Relaxed structures: amorphous SiO2/HfO2 with an oxide layer of 50% B and 50% Ba

Each slab has the added oxide between SiO2 below and HfO2 above. Learned potentials melted, quenched and relaxed it. DFT then relaxed only its middle, for up to 12 steps.

A slab (B4Ba4Hf24O106Si24), relaxed in r2SCAN:
162
Lattice="10.5 0 0 0 10.5 0 0 0 29" pbc="T T F"
O 3.771 7.743 5.2
O 9.585 5.311 5.303
O 9.465 2.635 5.426
O 9.933 0.17 5.478
O 1.26 6.575 5.477
O 5.697 9.625 5.481
O 1.648 9.165 5.578
O 7.476 1.032 5.841
Si 2.315 7.725 5.896
O 9.752 8.157 5.857
Si 10.224 6.617 6.042
O 6.062 6.858 5.971
Si 5.131 8.196 5.987
Si 9.016 1.282 6.194
O 4.958 1.707 6.177
Si 9.757 3.975 6.232
Si 0.182 9.459 6.194
Si 6.038 0.501 6.303
O 5.662 4.224 6.545
O 0.708 3.971 6.949
Si 4.71 3.021 7.115
O 3.136 3.356 7.143
Si 5.891 5.716 7.145
O 8.655 4.036 7.42
O 2.402 7.455 7.506
O 9.818 6.382 7.613
O 4.741 8.423 7.558
O 9.345 1.273 7.815
O 0.458 9.829 7.77
O 6.136 0.165 7.863
Si 1.774 3.389 8.014
O 4.539 5.926 8.037
O 7.151 5.95 8.134
Si 8.667 5.42 8.254
Si 3.788 7.325 8.313
O 1.317 1.88 8.445
Si 0.189 0.711 8.604
O 5.104 2.772 8.66
O 2.054 4.293 9.322
Si 5.824 10.325 9.391
O 4.221 0.272 9.49
O 9.013 5.082 9.8
O 3.447 7.793 9.82
Si 4.777 1.78 9.885
O 6.449 8.999 10.02
O 10.439 0.423 10.155
O 6.241 1.147 10.35
Si 2.31 4.914 10.798
O 1.488 6.331 10.846
O 8.087 7.106 10.91
Si 2.342 7.71 11.032
O 3.933 2.428 11.068
O 3.867 5.388 11.086
Si 8.294 5.48 11.197
O 1.474 9.051 11.162
Si 6.972 8.16 11.316
Si 0.739 10.457 11.476
O 7.006 4.702 11.559
O 1.914 3.758 11.886
O 1.774 1.096 11.957
O 5.709 7.408 11.968
Si 2.75 2.383 12.226
Si 4.44 6.441 12.209
O 3.218 7.533 12.401
O 7.633 9.15 12.445
O 9.324 5.351 12.472
O 10.131 10.263 12.64
Ba 6.218 2.816 12.877
O 9.839 7.804 13.274
Si 9.046 9.222 13.302
O 4.719 5.568 13.483
O 3.509 2.278 13.614
Si 9.812 6.228 13.757
O 0.926 5.869 13.886
B 5.126 5.312 14.77
O 8.794 9.622 14.806
O 7.51 2.153 15.041
O 5.168 3.992 15.026
O 2.134 4.202 15.021
B 1.601 5.415 14.99
Ba 9.95 3.057 15.15
O 9.094 5.956 15.152
Ba 6.4 8.71 15.375
Ba 1.081 8.905 15.421
O 5.43 6.279 15.581
Hf 3.545 2.876 15.723
O 1.909 1.431 15.814
O 5.393 1.412 15.954
B 6.655 1.999 16.06
O 1.551 6.261 16.091
B 0.543 6.135 16.996
O 3.839 4.482 17.21
O 10.395 4.96 17.309
O 7.083 2.148 17.397
O 10.42 7.299 17.415
O 3.816 7.48 17.447
O 10.479 10.097 17.415
O 6.968 4.86 17.542
O 7.04 7.419 17.488
O 3.433 10.124 17.486
O 10.34 2.161 17.607
O 6.962 10.147 17.563
O 3.486 2.103 17.688
Hf 5.157 6.006 17.725
Hf 1.701 0.889 17.823
Hf 8.568 6.021 17.842
Hf 5.115 0.712 17.972
Hf 8.761 0.709 18.004
Hf 3.434 8.571 19.034
Hf 6.95 3.478 19.095
Hf 0.091 3.567 19.115
Hf 3.449 3.606 19.096
Hf 0.114 8.606 19.121
Hf 6.946 8.652 19.121
O 1.75 4.585 19.187
O 1.701 9.853 19.236
O 8.762 4.543 19.261
O 8.787 9.742 19.336
O 5.224 4.607 19.366
O 5.192 9.753 19.351
O 5.334 2.026 19.497
O 8.58 1.959 19.545
O 1.685 2.07 19.512
O 5.312 7.242 19.529
O 8.719 7.218 19.494
O 1.718 7.387 19.566
O 3.49 3.182 21.192
O 6.988 3.183 21.195
O 10.484 3.183 21.198
O 3.491 8.435 21.208
O 6.992 8.437 21.209
O 10.489 8.434 21.208
O 3.489 0.655 21.395
O 6.989 0.656 21.402
O 10.488 0.656 21.395
O 3.49 5.908 21.391
O 6.989 5.91 21.396
O 10.49 5.908 21.396
Hf 1.739 1.772 21.678
Hf 5.239 1.771 21.68
Hf 8.738 1.774 21.684
Hf 1.74 7.025 21.689
Hf 5.239 7.026 21.688
Hf 8.74 7.026 21.69
Hf 3.489 4.435 22.776
Hf 6.987 4.435 22.78
Hf 10.489 4.436 22.782
Hf 3.488 9.689 22.791
Hf 6.989 9.688 22.795
Hf 10.489 9.69 22.791
O 1.74 3.143 23.147
O 5.238 3.141 23.149
O 1.739 0.339 23.212
O 5.235 0.337 23.216
O 8.74 0.338 23.216
O 8.735 3.143 23.155
O 1.741 5.584 23.21
O 5.237 5.582 23.209
O 8.739 5.583 23.21
O 1.739 8.396 23.162
O 5.24 8.393 23.164
O 8.742 8.395 23.165

A slab (B4Ba4Hf24O106Si24), relaxed in r2SCAN:
162
Lattice="10.5 0 0 0 10.5 0 0 0 29" pbc="T T F"
O 0.125 0.099 5.138
O 0.422 7.996 5.195
O 2.744 9.601 5.345
O 8.546 9.056 5.442
O 8.246 1.367 5.562
Si 1.164 9.407 5.604
O 7.656 3.997 5.747
O 8.871 6.288 5.705
Si 9.131 0.048 5.845
Si 9.46 7.758 5.925
O 4.395 0.877 6.295
O 6.388 6.367 6.282
O 4.925 8.612 6.36
Si 7.702 5.45 6.481
Si 3.871 9.848 6.53
Si 7.792 2.586 6.552
O 3.899 6.18 7.002
Si 5.206 7.167 7.043
O 3.931 3.467 7.106
O 6.352 2.299 7.206
O 1.158 9.436 7.215
Si 4.771 2.083 7.338
O 9.299 10.493 7.474
O 9.624 7.905 7.561
O 8.867 2.793 7.763
Si 3.706 4.853 7.938
Si 10.282 9.322 8.022
O 7.91 5.144 8.087
O 3.472 9.816 8.117
O 2.251 5.004 8.637
O 5.641 7.363 8.608
O 4.45 1.598 8.851
Si 8.786 3.986 8.874
O 4.811 4.948 9.13
O 10.316 4.266 9.213
Si 4.192 0.094 9.323
O 0.109 9.159 9.618
Si 1.084 5.064 9.773
Si 5.213 6.388 9.844
O 0.568 6.577 10.024
O 5.56 9.994 9.958
O 7.861 3.779 10.157
O 3.751 7.025 10.337
O 3.202 0.218 10.555
Si 0.416 8.007 10.739
O 6.212 6.32 11.047
O 6.461 1.72 11.116
O 0.926 0.82 11.24
Si 6.278 0.13 11.262
O 8.948 1.863 11.327
O 1.365 4.391 11.258
Si 7.618 2.837 11.431
O 7.638 9.802 11.497
O 1.768 8.127 11.668
Si 2.449 0.893 11.769
Si 3.262 7.362 11.823
O 9.67 8.092 11.82
Si 10.165 1.276 12.119
O 2.758 2.429 12.227
O 4.229 8.523 12.527
Si 8.727 9.22 12.532
O 5.264 0.098 12.576
Si 1.542 3.475 12.581
B 4.125 9.843 12.737
O 7.314 3.603 12.787
O 3.317 6.256 12.944
O 0.279 2.471 13.045
O 2.897 10.436 13.017
O 9.78 10.43 12.967
Ba 6.429 6.119 13.371
O 7.953 8.553 13.808
O 1.704 4.285 13.958
O 7.662 0.3 14.514
Ba 5.888 2.056 14.468
Ba 1.809 7.615 14.628
B 7.543 9.51 14.838
O 4.259 0.563 15.494
Si 1.223 4.111 15.523
O 10.056 4.155 15.509
Ba 10.039 0.847 15.598
O 10.085 8.637 15.805
O 7.124 9.057 16.039
O 1.666 2.673 16.131
O 7.663 5.405 16.078
O 7.925 2.667 16.201
O 1.801 5.484 16.18
O 2.483 9.583 16.238
Si 8.626 4.13 16.265
B 3.443 0.075 16.355
B 9.998 7.999 16.936
O 0.668 7.637 17.694
O 8.851 7.703 17.733
O 3.409 0.546 17.792
O 6.118 0.62 17.886
O 8.8 4.195 17.932
O 8.642 0.517 17.952
O 0.868 0.555 17.981
O 6.197 4.003 18.006
O 3.366 4.058 18.021
O 6.178 7.484 17.971
Hf 7.203 9.338 18.027
O 0.87 4.053 18.133
O 3.231 7.515 18.056
Hf 1.981 2.354 18.224
Hf 2.083 5.726 18.243
Hf 7.208 5.779 18.192
Hf 7.284 2.226 18.252
Hf 2.043 9.293 18.259
Hf 9.939 0.523 19.499
Hf 4.705 0.564 19.463
Hf 4.708 4.02 19.5
Hf 4.696 7.52 19.473
Hf 9.999 4.079 19.572
Hf 9.889 7.579 19.569
O 5.757 9.309 19.585
O 5.781 5.774 19.716
O 0.573 5.917 19.695
O 0.549 9.247 19.713
O 0.534 2.279 19.758
O 5.813 2.263 19.763
O 3.261 2.227 19.886
O 8.52 2.351 19.891
O 8.486 5.88 19.866
O 8.477 9.237 19.888
O 3.253 9.39 19.904
O 3.284 5.769 19.962
O 4.386 0.552 21.599
O 9.638 0.554 21.61
O 4.386 4.059 21.604
O 9.637 4.056 21.611
O 4.385 7.552 21.601
O 9.638 7.551 21.61
O 1.859 0.552 21.797
O 7.11 0.553 21.8
O 1.856 4.056 21.791
O 7.111 4.054 21.801
O 1.855 7.55 21.797
O 7.11 7.554 21.803
Hf 2.975 2.305 22.078
Hf 8.228 2.303 22.091
Hf 2.976 5.803 22.083
Hf 8.228 5.805 22.094
Hf 2.974 9.301 22.08
Hf 8.226 9.304 22.093
Hf 0.393 0.552 23.191
Hf 5.636 0.552 23.185
Hf 0.394 4.053 23.192
Hf 5.64 4.054 23.188
Hf 0.391 7.551 23.195
Hf 5.635 7.553 23.189
O 1.54 2.306 23.608
O 4.343 2.304 23.553
O 6.784 2.303 23.612
O 9.598 2.303 23.565
O 1.54 5.798 23.615
O 4.342 5.812 23.562
O 6.783 5.802 23.616
O 9.595 5.809 23.571
O 1.541 9.3 23.614
O 4.343 9.305 23.553
O 6.784 9.304 23.616
O 9.599 9.305 23.564

A slab (B4Ba4Hf24O106Si24), relaxed in r2SCAN:
162
Lattice="10.5 0 0 0 10.5 0 0 0 29" pbc="T T F"
O 7.008 1.477 5.28
O 7.602 4.289 5.313
O 7.91 9.407 5.366
O 3.692 1.853 5.481
O 8.846 6.849 5.539
O 3.615 4.779 5.581
O 2.352 7.379 5.656
O 5.194 10.15 5.684
O 0.074 8.82 5.889
Si 6.789 10.482 5.925
O 2.514 9.981 5.982
Si 7.038 2.917 6.05
Si 9.007 8.393 6.091
Si 3.836 0.393 6.234
Si 3.943 3.288 6.235
Si 7.943 5.652 6.186
Si 2.973 6.073 6.403
Si 1.629 8.667 6.377
O 6.534 6.389 6.498
O 5.534 3.272 6.591
O 8.116 2.613 7.216
O 1.665 5.462 7.154
O 4.109 6.675 7.409
O 2.869 3.189 7.465
O 8.678 5.124 7.55
O 6.96 10.434 7.545
O 8.649 8.45 7.69
O 3.984 0.674 7.84
O 0.127 3.354 7.768
Si 5.672 6.67 7.829
Si 1.584 4.051 7.933
O 1.655 8.47 8.003
Si 9.042 3.619 8.064
O 6.181 8.06 8.525
Si 7.398 9.168 8.466
O 5.913 5.393 8.797
Si 3.598 0.712 9.39
O 1.745 4.43 9.516
O 8.804 3.436 9.644
Si 1.774 8.853 9.565
O 2.194 10.459 9.673
O 3.377 2.245 9.888
O 3.162 8.056 9.968
O 7.811 9.546 9.971
O 4.79 0.148 10.296
Si 5.83 5.25 10.403
O 0.627 8.62 10.602
O 9.146 1.111 10.903
O 5.209 3.839 10.911
O 4.989 6.493 10.941
Si 9.316 2.7 10.98
Si 1.419 4.134 11.051
O 7.286 5.376 11.08
O 0.418 2.856 11.207
Si 3.974 2.852 11.249
Si 3.98 7.674 11.257
Si 8.074 10.421 11.311
O 6.731 0.724 11.706
O 0.714 5.412 11.718
Si 5.195 0.228 11.94
O 2.761 3.744 11.916
O 4.738 8.96 11.968
O 8.545 3.39 12.244
O 4.297 1.637 12.285
Si 7.892 4.87 12.471
O 3.082 7.081 12.483
Ba 0.674 10.203 12.488
O 8.66 9.765 12.639
O 8.972 5.941 13.004
Si 0.079 5.787 13.163
O 0.663 7.279 13.601
O 6.774 4.734 13.657
O 5.463 10.411 13.679
Si 2.248 7.438 13.832
O 5.802 6.942 13.872
Hf 4.73 8.67 14.123
O 2.702 8.967 14.13
O 0.442 4.779 14.325
B 6.054 5.709 14.295
Ba 7.813 0.333 14.921
O 0.623 1.319 14.909
Ba 2.32 3.293 15.025
O 2.911 6.5 14.978
O 5.557 5.314 15.573
O 10.18 9.79 15.756
B 0.436 0.433 15.886
O 5.038 2.933 15.886
O 5.058 8.565 16.041
B 5.591 4.089 16.305
Ba 9.878 5.805 16.607
Hf 3.988 6.492 16.657
O 0.825 0.697 17.263
O 0.921 3.712 17.326
O 3.323 4.767 17.305
O 8.357 8.021 17.415
O 6.071 0.531 17.465
O 8.655 3.725 17.493
O 3.565 0.604 17.615
O 8.764 0.697 17.626
O 6.012 4.154 17.597
O 3.102 7.971 17.567
O 0.553 7.697 17.662
Hf 9.953 9.296 17.803
Hf 4.963 2.175 17.883
Hf 4.747 9.388 17.917
Hf 10.052 2.353 17.997
O 5.492 7.1 18.118
Hf 2.128 4.141 18.951
Hf 7.43 0.53 19.135
Hf 2.176 0.634 19.134
Hf 7.54 4.104 19.137
Hf 7.502 7.565 19.143
B 5.146 6.253 19.186
Hf 1.907 7.699 19.168
O 6.35 2.295 19.32
O 1.246 5.81 19.34
O 6.264 9.303 19.266
O 0.934 9.553 19.324
O 1.034 2.316 19.416
O 3.6 2.501 19.396
O 8.706 5.864 19.451
O 3.853 6.056 19.558
O 8.78 9.331 19.597
O 3.525 9.424 19.608
O 8.846 2.404 19.651
O 6.242 5.75 19.771
O 2.446 4.135 21.248
O 7.695 4.125 21.248
O 2.446 0.642 21.254
O 7.695 0.624 21.254
O 2.445 7.644 21.251
O 7.695 7.628 21.252
O 4.975 0.633 21.447
O 10.225 0.635 21.45
O 4.975 4.133 21.444
O 10.225 4.132 21.45
O 4.975 7.636 21.446
O 10.223 7.637 21.451
Hf 3.859 2.383 21.733
Hf 9.111 2.382 21.735
Hf 3.863 5.884 21.729
Hf 9.113 5.881 21.735
Hf 3.858 9.385 21.736
Hf 9.109 9.384 21.738
Hf 1.195 0.637 22.841
Hf 6.444 0.628 22.838
Hf 1.2 4.135 22.836
Hf 6.448 4.127 22.834
Hf 1.197 7.638 22.838
Hf 6.446 7.628 22.837
O 2.493 2.391 23.209
O 7.74 2.376 23.206
O 2.496 5.888 23.202
O 7.745 5.872 23.207
O 2.491 9.389 23.211
O 7.74 9.373 23.212
O 0.05 2.387 23.266
O 5.299 2.381 23.261
O 0.055 5.887 23.261
O 5.302 5.881 23.258
O 0.048 9.389 23.267
O 5.298 9.381 23.264

A slab (B4Ba4Hf24O106Si24), relaxed in r2SCAN:
162
Lattice="10.5 0 0 0 10.5 0 0 0 29" pbc="T T F"
O 0.666 5.363 5.174
O 9.705 2.914 5.256
O 2.442 7.147 5.544
O 4.953 0.424 5.615
O 10.183 0.298 5.683
O 7.594 1.298 5.694
O 0.193 8.203 5.781
O 2.316 9.972 5.781
Si 9.18 1.547 6.033
Si 10.303 4.247 5.99
O 4.221 5.457 6.023
Si 0.956 6.766 5.998
O 5.508 2.968 6.15
O 4.506 8.368 6.243
Si 0.749 9.684 6.247
Si 6.073 1.426 6.297
O 6.653 5.391 6.288
Si 3.874 9.891 6.318
O 9.153 5.271 6.449
Si 3.725 6.947 6.48
Si 5.353 4.503 6.667
O 0.578 3.699 7.311
Si 7.882 5.614 7.293
O 9.308 1.839 7.631
O 0.909 6.389 7.597
O 6.154 0.969 7.863
O 7.91 7.113 7.944
O 0.769 9.697 7.88
O 3.804 10.355 7.882
O 3.369 6.848 8.076
O 5.13 4.514 8.288
Si 10.492 2.656 8.407
O 7.689 4.542 8.514
Si 4.909 0.551 8.832
O 1.204 1.643 8.785
Si 2.011 6.292 8.783
Si 0.969 0.085 9.22
Si 6.348 4.697 9.407
O 2.074 4.881 9.605
Si 7.72 7.343 9.575
O 4.68 1.86 9.737
O 9.815 3.321 9.721
O 1.548 7.388 9.855
O 5.022 9.83 9.881
O 6.573 6.228 10.01
O 7.299 8.843 9.988
O 10.081 0.077 10.098
O 2.086 10.127 10.316
O 9.137 7.283 10.435
O 6.424 3.566 10.546
Si 6.298 9.773 10.839
O 6.758 0.833 11.024
Si 5.724 2.155 10.97
Si 2.103 4.459 11.203
Si 9.796 3.343 11.341
Si 1.939 7.31 11.396
O 3.498 7.676 11.567
Si 9.875 0.345 11.685
O 2.897 1.651 11.697
O 0.877 3.503 11.718
O 3.523 3.926 11.655
Si 2.286 0.227 11.842
O 9.308 1.869 11.926
Si 9.605 7.937 11.866
O 9.006 4.568 12.027
O 1.783 5.836 12.039
O 0.727 8.126 12.13
O 5.798 9.05 12.217
O 9.047 9.482 12.191
O 5.084 2.295 12.427
O 0.782 0.325 12.511
B 3.621 2.59 12.499
B 8.326 5.632 12.665
Si 4.293 8.571 12.684
O 3.203 9.788 12.809
O 7.083 5.666 13.041
O 9.101 6.854 12.96
O 3.181 2.813 13.798
Ba 4.777 4.796 13.984
O 4.462 7.729 14.022
Ba 1.08 3.247 14.843
Ba 6.983 7.762 14.825
Ba 2.047 7.865 15.101
O 2.641 5.38 15.559
O 5.732 10.395 15.648
O 9.259 4.832 15.659
O 6.774 5.008 15.724
O 3.226 10.4 15.688
B 4.487 0.358 15.958
B 8.006 4.547 16.072
O 4.496 1.266 17.109
O 0.913 1.262 17.339
O 4.613 6.55 17.301
O 0.916 6.559 17.289
O 0.982 9.238 17.347
O 8.05 9.186 17.332
O 8.101 1.192 17.407
O 7.97 3.881 17.352
O 1.02 4 17.44
O 4.51 4.011 17.454
Hf 2.793 5.283 17.51
O 8.009 6.447 17.478
Hf 2.668 0.003 17.714
Hf 9.839 5.345 17.735
O 4.494 9.325 17.71
Hf 6.356 10.489 17.679
Hf 9.762 0.074 17.848
Hf 6.175 5.314 17.784
Hf 4.483 2.645 18.913
Hf 1.032 2.657 18.948
Hf 1.014 7.869 18.927
Hf 8.002 2.591 18.954
O 2.747 6.75 19.024
Hf 4.502 7.839 18.974
Hf 8.008 7.861 18.953
O 2.787 1.49 19.087
O 6.212 1.499 19.068
O 9.789 6.76 19.235
O 9.769 1.489 19.28
O 9.726 4.02 19.345
O 6.247 6.75 19.252
O 2.753 3.986 19.382
O 6.291 4.002 19.39
O 2.632 9.269 19.406
O 6.391 9.281 19.386
O 9.758 9.285 19.387
O 1.004 2.865 21.075
O 4.507 2.862 21.07
O 8.006 2.866 21.069
O 1.013 8.116 21.056
O 4.507 8.114 21.067
O 8.006 8.116 21.06
O 1.01 0.145 21.253
O 4.511 0.141 21.266
O 8.008 0.144 21.261
O 1.012 5.39 21.259
O 4.51 5.39 21.26
O 8.01 5.394 21.258
Hf 6.26 4.276 21.549
Hf 2.759 9.527 21.545
Hf 9.759 9.531 21.539
Hf 2.76 4.275 21.553
Hf 9.759 4.278 21.554
Hf 6.26 9.528 21.551
Hf 1.012 6.867 22.643
Hf 8.011 6.866 22.645
Hf 1.009 1.61 22.655
Hf 4.51 1.613 22.655
Hf 8.01 1.615 22.653
Hf 4.511 6.861 22.65
O 2.759 2.907 23.029
O 6.257 2.907 23.024
O 9.753 2.911 23.031
O 2.754 8.159 23.02
O 6.263 8.156 23.023
O 9.761 8.162 23.01
O 2.756 0.464 23.074
O 6.262 0.465 23.081
O 9.762 0.467 23.071
O 2.762 5.717 23.075
O 6.261 5.715 23.073
O 9.761 5.721 23.073

A slab (B4Ba4Hf24O106Si24), relaxed in r2SCAN:
162
Lattice="10.5 0 0 0 10.5 0 0 0 29" pbc="T T F"
O 9.567 7.525 5.037
O 6.724 8.22 5.016
O 1.742 6.793 5.493
O 4.538 7.1 5.537
Si 8.147 7.855 5.805
Si 0.199 6.823 6.015
Si 5.357 8.448 5.954
O 7.968 3.675 6.186
O 10.166 5.298 6.265
Si 3.17 6.574 6.265
O 4.016 9.436 6.296
O 6.979 1.038 6.478
O 5.403 3.307 6.466
O 3.407 5.007 6.517
O 7.877 6.436 6.65
O 8.493 9.266 6.587
Si 6.842 2.643 6.814
Si 8.683 5.002 6.871
O 6.141 8.973 7.311
Si 7.304 10.127 7.299
Si 4.506 4.257 7.432
O 0.11 7.643 7.417
O 3.148 7.397 7.67
Si 3.329 9.028 7.745
O 1.824 9.548 7.994
O 5.345 5.358 8.346
O 6.963 2.756 8.424
O 3.683 3.305 8.444
O 8.854 4.557 8.444
Si 0.592 8.653 8.581
O 7.638 0.006 8.825
O 9.391 1.949 9.071
O 4.172 9.455 9.06
O 10.077 9.801 9.064
Si 8.319 3.195 9.207
Si 8.99 0.371 9.602
Si 5.53 5.783 9.893
Si 3.565 3.549 10.037
O 1.291 8.192 9.98
O 2.117 4.244 10.218
O 7.123 5.974 10.164
O 4.918 7.228 10.264
Si 4.63 8.807 10.473
O 4.73 4.553 10.633
O 3.542 2.116 10.796
O 7.862 3.272 10.763
O 9.647 6.833 11.103
O 5.865 9.673 11.077
O 8.47 10.482 11.15
O 1.585 0.268 11.212
O 10.126 4.164 11.242
Si 1.791 9.129 11.248
Si 8.068 6.519 11.374
Si 1.196 4.302 11.541
O 3.372 8.891 11.495
Si 2.436 1.54 11.841
O 7.55 7.944 11.843
Si 7.295 9.526 11.857
Si 8.725 3.88 12.011
O 1.443 5.843 12.049
O 1.535 2.853 12.283
Si 0.259 6.956 12.301
O 8.014 5.291 12.445
O 0.924 8.443 12.431
O 3.184 1.004 13.154
O 8.873 2.968 13.305
O 7.158 9.829 13.461
O 10.09 6.658 13.747
O 0.723 4.653 14.255
Ba 6.52 1.888 14.502
O 4.812 3.828 14.52
O 6.232 7.369 14.527
B 0.516 5.961 14.642
Si 2.748 1.014 14.73
Hf 10.369 2.9 14.81
Si 6.479 8.916 14.759
O 1.244 1.515 14.87
O 5.058 9.777 14.851
Ba 3.733 6.181 15.223
O 2.766 9.993 15.302
O 3.874 1.867 15.509
B 4.079 3.279 15.495
O 1.029 6.654 15.638
B 3.974 9.414 15.62
O 8.866 1.803 15.748
Ba 8.091 6.136 15.991
O 7.323 9.192 16.11
O 7.444 3.562 16.53
O 10.239 3.828 16.494
O 3.528 3.995 16.498
O 4.015 8.5 16.606
B 8.484 2.655 16.752
Ba 0.298 9.003 17.132
O 8.773 2.496 18.112
O 5.454 0.05 18.156
O 1.863 2.509 18.21
O 5.502 5.283 18.172
Hf 7.215 9.347 18.219
O 8.89 10.386 18.203
O 5.378 2.741 18.343
O 1.845 5.062 18.331
O 8.254 7.618 18.32
O 2.186 10.2 18.296
O 8.902 5.043 18.378
Hf 3.526 3.688 18.535
Hf 0.202 3.777 18.469
Hf 3.928 9.225 18.601
Hf 7.062 3.868 18.657
O 5.758 8.148 19.109
O 0.272 7.46 19.331
O 3.377 7.451 19.377
Hf 9.047 6.449 19.747
Hf 1.829 1.085 19.755
Hf 8.968 1.085 19.805
Hf 5.443 1.296 19.824
Hf 1.795 6.332 19.843
Hf 5.247 6.377 19.783
O 0.085 2.357 19.918
O 3.594 2.257 20.018
O 7.2 2.434 20.088
O 3.663 5.03 20.243
O 7.105 5.357 20.233
O 7.176 10.325 20.202
O 0.119 5.053 20.289
O 3.789 10.279 20.319
O 0.151 10.393 20.322
O 1.898 1.012 21.936
O 5.409 1.013 21.933
O 8.903 1.019 21.933
O 1.906 6.261 21.928
O 5.401 6.264 21.93
O 8.902 6.266 21.928
O 1.903 3.732 22.124
O 5.402 3.734 22.12
O 8.902 3.739 22.128
O 1.901 8.984 22.125
O 5.402 8.986 22.13
O 8.901 8.989 22.124
Hf 3.653 4.85 22.411
Hf 0.154 4.851 22.411
Hf 7.151 4.853 22.41
Hf 0.151 10.104 22.417
Hf 3.651 10.098 22.416
Hf 7.152 10.104 22.418
Hf 1.902 2.265 23.519
Hf 5.403 2.267 23.515
Hf 8.902 2.266 23.519
Hf 1.901 7.512 23.514
Hf 5.401 7.513 23.517
Hf 8.901 7.516 23.512
O 0.149 0.971 23.894
O 3.654 0.969 23.885
O 7.156 0.972 23.893
O 0.153 3.413 23.942
O 3.653 3.411 23.941
O 7.15 3.414 23.94
O 0.154 6.22 23.882
O 3.652 6.217 23.886
O 7.151 6.22 23.885
O 0.15 8.661 23.941
O 3.649 8.66 23.944
O 7.152 8.662 23.943

A slab (B4Ba4Hf24O106Si24), relaxed in r2SCAN:
162
Lattice="10.5 0 0 0 10.5 0 0 0 29" pbc="T T F"
O 8.241 4.316 5.179
O 5.349 4.508 5.312
O 0.232 5.026 5.298
O 10.277 2.437 5.701
O 2.716 5.594 5.712
O 0.695 7.567 5.769
Si 9.689 3.949 5.885
O 0.072 10.287 5.947
Si 6.854 4.629 5.994
O 8.18 1.117 6.141
Si 1.188 6.043 6.116
O 2.595 9.152 6.128
Si 3.985 4.705 6.237
O 5.634 1.477 6.361
Si 0.996 9.025 6.435
Si 9.772 1.103 6.499
O 3.477 3.138 6.476
O 6.851 6.189 6.504
O 5.046 8.304 6.94
Si 7.044 1.832 7.056
O 6.988 3.467 7.145
Si 4.295 1.884 7.173
Si 3.743 9.258 7.277
Si 5.669 6.847 7.443
O 3.729 0.395 7.49
O 9.613 4.097 7.512
O 4.532 5.652 7.488
O 0.929 5.877 7.727
O 0.747 9.041 8.046
O 9.845 1.242 8.15
O 7.288 1.22 8.552
O 4.702 2.615 8.557
Si 10.188 5.199 8.55
O 3.22 8.6 8.67
O 8.946 6.193 8.835
O 6.398 7.083 8.868
Si 8.744 1.248 9.343
Si 1.756 8.871 9.282
O 6.626 4.5 9.481
Si 7.381 5.983 9.584
Si 5.424 3.408 9.803
O 0.366 4.701 9.893
O 1.242 7.627 10.142
O 1.885 10.221 10.141
O 8.998 2.59 10.221
O 8.846 10.446 10.315
O 4.17 4.159 10.501
O 2.277 2.305 10.606
O 5.948 2.372 10.988
Si 1.8 0.891 11.231
O 7.204 6.338 11.181
Si 3.065 3.467 11.447
B 9.06 2.982 11.546
Si 0.518 4.854 11.487
O 0.28 0.989 11.732
Si 0.882 7.694 11.72
Si 9.627 10.338 11.805
O 2.046 4.618 11.908
O 10.368 8.901 11.972
O 10.038 3.755 12.089
O 0.116 6.31 12.069
O 4.553 6.41 12.101
Ba 6.266 10.094 12.184
O 8.08 2.692 12.408
Si 6.102 5.975 12.388
O 2.749 0.547 12.505
Si 6.489 2.857 12.512
O 2.285 7.901 12.471
O 6.148 4.403 12.662
O 3.67 2.737 12.762
O 8.6 0.086 12.933
Si 3.563 7.181 13.193
B 3.479 1.461 13.267
O 4.564 8.44 13.585
O 6.142 1.85 13.691
O 6.561 6.711 13.74
O 7.018 9.136 14.338
O 4.051 0.995 14.379
O 3.014 6.391 14.442
Si 5.899 8.054 14.546
B 5.259 1.738 14.982
O 4.879 3.026 15.409
Ba 8.495 0.467 15.597
Ba 8.783 6.384 15.613
Ba 2.341 9.597 15.663
O 5.352 7.72 15.947
O 5.891 0.948 15.96
O 0.398 4.727 16.013
O 0.509 0.737 16.248
Hf 2.156 5.812 16.252
O 0.841 7.442 16.297
B 4.06 3.153 16.503
O 3.147 4.113 16.541
O 4.147 2.228 17.578
O 6.84 6.231 17.61
O 3.643 6.639 17.57
O 9.225 2.488 17.731
O 6.692 9.395 17.748
O 9.41 9.406 17.834
O 4.084 9.548 17.773
Hf 5.448 0.527 17.903
Hf 10.486 4.151 17.903
O 9.419 6.043 17.943
Hf 5.537 7.674 17.98
O 1.414 9.479 18.026
Hf 0.336 0.789 18.204
O 1.409 5.618 18.321
Hf 0.285 7.755 18.305
O 1.34 2.752 18.392
O 7.005 0.951 19.121
Hf 7.928 5.968 19.343
Hf 3.057 2.402 19.394
O 7.004 4.172 19.418
Hf 3.02 6.115 19.418
Hf 2.878 9.47 19.436
Hf 8.084 9.466 19.351
Hf 8.136 2.597 19.472
O 6.93 7.753 19.64
O 1.846 0.731 19.657
O 1.743 7.733 19.73
O 9.481 0.724 19.849
O 4.354 0.761 19.784
O 9.593 4.2 19.837
O 3.816 4.256 19.813
O 4.312 7.743 19.824
O 9.462 7.809 19.88
O 3.098 2.506 21.521
O 8.347 2.499 21.522
O 3.097 6.001 21.521
O 8.346 6.003 21.521
O 3.096 9.499 21.52
O 8.346 9.502 21.523
O 0.377 2.5 21.718
O 5.625 2.501 21.719
O 0.375 5.997 21.718
O 5.625 6.002 21.717
O 0.373 9.499 21.718
O 5.626 9.502 21.718
Hf 4.514 0.75 22.002
Hf 9.762 0.751 22.004
Hf 9.762 4.248 22.005
Hf 4.512 4.252 22.005
Hf 9.761 7.748 22.004
Hf 4.512 7.752 22.003
Hf 1.85 2.5 23.108
Hf 7.099 2.5 23.108
Hf 1.849 5.998 23.108
Hf 7.098 6.001 23.107
Hf 1.848 9.498 23.105
Hf 7.1 9.501 23.109
O 0.704 0.75 23.531
O 3.146 0.752 23.473
O 5.954 0.75 23.533
O 8.396 0.754 23.48
O 0.702 4.248 23.534
O 3.145 4.253 23.48
O 5.952 4.252 23.532
O 8.393 4.251 23.476
O 0.705 7.748 23.528
O 3.146 7.75 23.478
O 5.955 7.753 23.531
O 8.397 7.751 23.48
